Relaxed structures from a DFT study of rock-salt MgO with 4 Be for Mg in 16 formula units; one quasi-random cell, (111) film clamped to the lattice of NbN

They can include metastable forms, forms that only their symmetry keeps from distorting, and reference structures, such as a clean host or a free molecule. Many lattices were held, and may come from another functional. Learned potentials proposed many of the starting structures, and made any amorphous part.

A crystal, started in the rock salt structure (4 Be, 12 Mg and 16 O atoms), relaxed in PBEsol while clamped as a (111) film:
32
Lattice="4.6254 4.0098 3.8921 4.5593 4.3584 -4.6438 -4.3525 4.4878 -4.2741" pbc="T T T"
O 2.454 9.926 -6.556
Be 2.817 8.379 -6.152
O 0.028 8.127 -6.113
Mg 4.665 7.868 -4.395
O 2.54 8.145 -4.341
O 4.468 5.878 -4.167
Mg 0.435 8.068 -4.173
Mg 2.378 6.167 -3.884
Mg -1.989 6.068 -3.839
O 0.204 6.191 -3.788
Be 5.139 11.154 -3.407
O 4.745 9.484 -3.163
Be 2.988 9.362 -2.969
O -2.303 2.835 -2.603
Mg 4.701 5.492 -2.255
O 2.303 5.684 -1.996
Mg 0.25 5.83 -1.889
Mg 2.409 3.76 -1.692
O -0.092 3.937 -1.616
O 2.818 8.848 -1.456
O 6.878 8.66 -1.229
Mg 4.815 8.779 -1.237
O 4.657 6.819 -0.8
Mg 6.88 6.753 -0.804
Mg 2.513 7.11 -0.708
O 0.18 7.221 -0.408
O 2.108 3.461 0.19
O 6.675 6.268 1.034
Mg 4.723 6.398 1.145
Mg 2.319 4.838 1.522
O 4.295 4.594 1.714
Be 4.152 4.293 3.315

A crystal, started in the rock salt structure (4 Be, 12 Mg and 16 O atoms), relaxed in r2SCAN+rVV10 while clamped as a (111) film:
32
Lattice="4.7249 3.898 3.7742 4.614 4.3395 -4.7182 -4.3974 4.5541 -4.2514" pbc="T T T"
O 2.493 9.914 -6.665
Be 2.863 8.369 -6.275
O 0.054 8.16 -6.148
O 4.784 11.537 -5.208
Mg 4.732 7.807 -4.522
O 2.589 8.106 -4.414
O 4.477 5.851 -4.234
Mg 0.53 8.061 -4.233
Mg 2.432 6.14 -3.928
Mg -1.91 6.118 -3.847
O 0.212 6.207 -3.816
Be 5.241 11.074 -3.576
O 4.83 9.421 -3.31
Be 3.06 9.305 -3.101
O -2.365 2.871 -2.62
Mg 4.834 5.427 -2.368
O 2.313 5.629 -2.057
Mg 0.303 5.797 -1.928
Mg 2.501 3.729 -1.728
O -0.127 3.93 -1.648
O 2.91 8.785 -1.583
O 6.962 8.565 -1.418
Mg 4.923 8.698 -1.403
Mg 7.026 6.679 -0.953
O 4.739 6.75 -0.922
Mg 2.644 7.052 -0.81
O 2.109 3.403 0.119
O 6.801 6.153 0.874
Mg 4.864 6.302 1.001
Mg 2.381 4.783 1.427
O 4.364 4.531 1.599
Be 4.25 4.203 3.196

A crystal, started in the rock salt structure (4 Be, 12 Mg and 16 O atoms), relaxed in LDA while clamped as a (111) film:
32
Lattice="4.567 3.962 3.818 4.5157 4.3214 -4.6309 -4.325 4.4769 -4.2309" pbc="T T T"
O 2.416 9.855 -6.535
O 0.012 8.081 -6.079
Be 2.776 8.318 -6.131
Mg 4.611 7.8 -4.397
O 2.502 8.084 -4.336
O 4.415 5.834 -4.156
Mg 0.415 8.015 -4.157
Mg 2.342 6.126 -3.868
Mg -1.985 6.036 -3.818
O 0.188 6.155 -3.77
Be 5.064 11.066 -3.439
O 4.682 9.41 -3.191
Be 2.935 9.284 -3.002
O -2.295 2.827 -2.581
Mg 4.655 5.439 -2.268
O 2.263 5.633 -2
Mg 0.227 5.787 -1.887
Mg 2.38 3.727 -1.695
O -0.103 3.91 -1.612
O 2.767 8.776 -1.496
O 6.793 8.587 -1.28
Mg 4.749 8.708 -1.284
Mg 6.809 6.697 -0.852
O 4.598 6.768 -0.84
Mg 2.476 7.057 -0.737
O 0.145 7.178 -0.434
O 2.078 3.424 0.169
O 6.599 6.195 0.967
Mg 4.665 6.339 1.082
Mg 2.278 4.804 1.476
O 4.237 4.556 1.662
Be 4.092 4.252 3.248
